Relaxed structures from a DFT study of the aqueous cleavage of the Si-N bond of Si(NH2)3-NHSiH3 (a cluster model of silicon nitride) by HO2⁻ (keeping its O-O bond); 3 further explicit waters

They can include metastable forms and fragments. Learned potentials proposed many of the starting structures.

The reactants' complex (17 H, 4 N, 5 O and 2 Si atoms, charge -1, singlet), relaxed in B3LYP-D4 in a continuum of water:
28
pbc="F F F"
N -1.118 -1.823 1.515
Si 0.219 -0.723 1.601
N 1.439 -1.518 0.643
N 0.52 -0.327 3.246
N -0.054 0.787 0.834
Si -0.586 2.283 1.498
O -0.05 0.034 -2.067
O 0.904 -1.08 -2.1
O -0.843 0.208 -4.565
O -2.215 -1.235 -1.119
O 1.514 2.147 -2.127
H -0.063 0.718 -0.194
H -0.907 -2.82 1.456
H 1.564 -2.519 0.801
H 2.362 -1.08 0.663
H 0.486 -1.059 3.953
H 1.23 0.363 3.488
H -0.521 0.144 -3.61
H 0.41 2.875 2.43
H -1.861 2.169 2.26
H -0.8 3.234 0.378
H 1.07 -1.26 -1.134
H -0.177 0.747 -5.015
H -1.878 -1.687 2.181
H -1.437 -0.74 -1.505
H -1.911 -1.465 -0.21
H 0.913 1.336 -2.09
H 1.788 2.289 -1.21

The products' complex (17 H, 4 N, 5 O and 2 Si atoms, charge -1, singlet), relaxed in B3LYP-D4 in a continuum of water:
28
pbc="F F F"
N 0.37 -1.465 -3.006
Si 0.297 -1.212 -1.311
N 1.826 -1.587 -0.665
N -0.834 -2.117 -0.351
N 0.629 1.306 1.667
Si 2.295 1.182 2.124
O -0.072 0.402 -1.089
O -1.46 0.628 -1.569
O -0.983 -0.976 2.254
O -1.444 3.227 -1.754
O -2.884 0.607 0.675
H -0.312 -0.982 -3.589
H 0.525 -2.407 -3.361
H 2.68 -1.311 -1.141
H 1.97 -1.676 0.338
H -0.674 -3.125 -0.32
H -1.818 -1.959 -0.572
H 0.389 1.119 0.684
H 2.715 -0.24 2.056
H 3.239 1.964 1.277
H 2.414 1.666 3.522
H -0.386 -0.19 2.176
H -0.87 -1.443 1.386
H 0.14 2.148 1.975
H -1.455 2.214 -1.678
H -1.608 3.542 -0.854
H -2.349 0.078 1.299
H -2.34 0.607 -0.172

An intermediate (17 H, 4 N, 5 O and 2 Si atoms, charge -1, singlet), relaxed in B3LYP-D4 in a continuum of water:
28
pbc="F F F"
N 0.422 -1.378 -1.143
Si 0.23 -0.045 0.008
N -0.657 -1.116 1.2
N -1.155 1.031 -0.229
N 1.558 0.429 1.055
Si 1.852 -0.041 2.679
O 1.12 1.088 -1.286
O 0.288 1.282 -2.467
O -2.934 -2.083 -0.066
O 1.363 3.625 -0.463
O -1.85 -1.588 -2.687
H 0.405 -2.316 -0.744
H 1.212 -1.305 -1.781
H -0.166 -1.953 1.517
H -1.017 -0.647 2.032
H -0.987 2.03 -0.113
H -2.029 0.785 0.231
H 1.279 2.67 -0.745
H 0.777 0.365 3.627
H 2.032 -1.508 2.863
H 3.11 0.621 3.121
H -0.607 1.263 -2.041
H -2.709 -1.949 -1.01
H -2.118 -1.742 0.414
H 1.415 3.586 0.503
H 2.264 1.051 0.662
H -0.997 -1.459 -2.164
H -2.1 -0.697 -2.971

An intermediate (17 H, 4 N, 5 O and 2 Si atoms, charge -1, singlet), relaxed in B3LYP-D4 in a continuum of water:
28
pbc="F F F"
N -0.551 -0.229 1.514
Si 0.584 -0.771 0.283
N 1.983 -0.767 1.418
N 0.611 -2.414 -0.271
N -1.122 -0.453 -1.047
Si -2.286 -1.681 -1.518
O 1.38 0.392 -0.682
O 0.967 0.651 -2.068
O -0.083 2.937 -1.51
O -0.416 2.597 1.245
O 2.195 1.88 2.302
H -0.248 -0.354 2.479
H -1.531 -0.496 1.442
H 2.873 -1.03 0.992
H 1.862 -1.357 2.242
H 0.242 -2.711 -1.169
H 1.432 -2.966 -0.034
H -1.594 0.367 -0.655
H -3.396 -1.09 -2.309
H -1.588 -2.692 -2.345
H -2.852 -2.312 -0.303
H 0.322 2.036 -1.796
H -0.937 2.986 -1.963
H -0.508 -0.065 -1.815
H -0.535 1.614 1.338
H -0.316 2.74 0.274
H 2.152 0.924 1.999
H 1.362 2.264 1.959

An intermediate (17 H, 4 N, 5 O and 2 Si atoms, charge -1, singlet), relaxed in B3LYP-D4 in a continuum of water:
28
pbc="F F F"
N 0.536 1.311 0.969
Si -0.755 0.5 0.091
N -2.079 1.526 1.343
N -1.528 1.322 -1.227
N -1.409 -0.98 0.767
Si -0.837 -2.574 0.462
O 0.31 -0.482 -0.892
O 1.496 0.183 -1.435
O 3.32 -1.041 -0.106
O 2.124 -0.508 2.395
O 0.839 0.651 -3.882
H 1.345 1.428 0.355
H 0.341 2.203 1.42
H -1.882 1.342 2.331
H -2.025 2.541 1.217
H -2.378 1.872 -1.155
H -1.372 0.993 -2.175
H 2.603 -0.562 -0.672
H -0.989 -3.051 -0.941
H 0.573 -2.816 0.86
H -1.677 -3.483 1.298
H -3.057 1.265 1.185
H 1.099 0.476 -2.906
H 3.285 -1.968 -0.382
H 2.613 -0.798 1.592
H 1.474 0.143 2.011
H 0.286 1.445 -3.852
H -2.256 -0.938 1.329
